Relaxed structures from a DFT study of a free-standing (100) film of 6 cation layers cut from polar orthorhombic (Pca21) ZrO2; polar axis c, 2×1 cell, bare

They can include metastable forms, forms that only their symmetry keeps from distorting, and reference structures, such as a clean host or a free molecule. Many lattices were held, and may come from another functional. Learned potentials proposed many of the starting structures, and made any amorphous part.

A film (48 O and 24 Zr atoms), relaxed in r2SCAN+rVV10:
72
Lattice="10.1245 0 0 0 5.0847 0 0 0 29.4" pbc="T T F"
O 9.508 0.616 6.99
O 2.255 0.736 7.041
O 7.27 2.996 7.034
O 5.217 0.472 7.234
Zr 0.806 4.843 7.991
Zr 8.446 1.85 8.079
Zr 6.17 4.157 8.18
Zr 3.698 1.201 8.304
O 4.635 3.01 8.746
O 9.814 3.23 8.658
O 7.459 0.342 9.227
O 2.34 5.032 9.476
O 9.983 0.596 9.721
O 2.447 2.44 9.665
O 7.41 2.853 9.743
O 4.89 0.322 9.926
Zr 8.896 4.017 10.55
Zr 3.649 3.772 10.607
Zr 6.429 1.349 10.916
Zr 1.424 1.283 10.957
O 0.299 3.07 11.44
O 5.309 3.006 11.514
O 7.772 0.046 11.893
O 2.753 0.011 12.025
O 2.645 2.551 12.292
O 7.724 2.565 12.296
O 0.237 0.456 12.574
O 5.395 0.522 12.652
Zr 6.374 3.826 13.242
Zr 1.317 3.835 13.28
Zr 3.733 1.263 13.582
Zr 8.75 1.278 13.559
O 4.751 3.048 14.166
O 9.82 3.011 14.15
O 2.338 0.017 14.602
O 7.416 0.002 14.572
O 7.434 2.544 14.928
O 2.372 2.552 14.923
O 4.749 0.484 15.313
O 9.825 0.465 15.282
Zr 3.715 3.814 15.931
Zr 8.78 3.818 15.917
Zr 1.329 1.261 16.213
Zr 6.395 1.264 16.219
O 0.27 2.997 16.826
O 5.334 2.996 16.835
O 2.677 0.008 17.214
O 7.74 0.003 17.202
O 2.658 2.543 17.615
O 7.719 2.539 17.617
O 0.265 0.428 17.941
O 5.332 0.429 17.951
Zr 1.306 3.821 18.599
Zr 6.369 3.818 18.602
Zr 3.73 1.26 18.863
Zr 8.793 1.261 18.862
O 4.836 2.893 19.529
O 9.898 2.894 19.525
O 2.42 5.078 19.803
O 7.484 5.079 19.801
O 2.431 2.523 20.388
O 7.492 2.525 20.388
O 4.862 0.283 20.597
O 9.926 0.283 20.593
Zr 3.75 3.842 21.33
Zr 8.813 3.843 21.327
Zr 1.29 1.244 21.476
Zr 6.352 1.245 21.476
O 0.002 2.647 22.248
O 5.065 2.647 22.251
O 2.488 5.047 22.41
O 7.552 5.048 22.408

A film (48 O and 24 Zr atoms), relaxed in r2SCAN+rVV10:
72
Lattice="10.1245 0 0 0 5.0847 0 0 0 29.5" pbc="T T F"
O 4.472 0.571 7.015
O 2.229 2.955 7.046
O 7.343 0.649 7.057
O 0.182 0.441 7.253
Zr 5.884 4.788 8.023
Zr 3.397 1.801 8.095
Zr 1.125 4.113 8.19
Zr 8.774 1.157 8.316
O 4.76 3.181 8.684
O 9.704 2.977 8.753
O 2.412 0.293 9.246
O 7.417 4.999 9.503
O 7.512 2.405 9.662
O 2.353 2.808 9.748
O 4.932 0.548 9.751
O 9.963 0.289 9.941
Zr 8.723 3.729 10.615
Zr 3.836 3.966 10.571
Zr 1.379 1.31 10.928
Zr 6.501 1.247 10.973
O 0.273 2.98 11.521
O 5.384 3.046 11.461
O 2.729 0.017 11.911
O 7.834 5.059 12.043
O 2.698 2.54 12.291
O 7.738 2.518 12.28
O 5.328 0.443 12.611
O 0.355 0.499 12.67
Zr 1.34 3.794 13.248
Zr 6.403 3.797 13.286
Zr 8.808 1.23 13.59
Zr 3.705 1.255 13.58
O 4.768 2.998 14.177
O 9.817 3.038 14.165
O 2.37 5.058 14.584
O 7.418 5.074 14.62
O 2.37 2.515 14.915
O 7.418 2.531 14.879
O 4.768 0.455 15.322
O 9.817 0.496 15.334
Zr 3.705 3.798 15.92
Zr 8.808 3.773 15.91
Zr 6.403 1.255 16.214
Zr 1.34 1.252 16.251
O 0.355 3.041 16.829
O 5.328 2.985 16.889
O 2.697 5.083 17.208
O 7.738 5.061 17.22
O 7.834 2.517 17.457
O 2.729 2.56 17.589
O 0.273 0.438 17.978
O 5.384 0.504 18.039
Zr 6.501 3.79 18.527
Zr 1.38 3.853 18.572
Zr 8.723 1.187 18.884
Zr 3.836 1.425 18.929
O 9.963 2.832 19.558
O 4.932 3.092 19.749
O 2.353 0.267 19.751
O 7.512 4.948 19.837
O 7.417 2.457 19.997
O 2.412 2.837 20.254
O 9.704 0.436 20.747
O 4.76 0.64 20.816
Zr 8.774 3.701 21.183
Zr 1.125 1.572 21.309
Zr 3.397 4.346 21.405
Zr 5.884 2.248 21.477
O 0.182 2.986 22.246
O 7.342 3.197 22.442
O 2.229 0.414 22.453
O 4.472 3.116 22.485
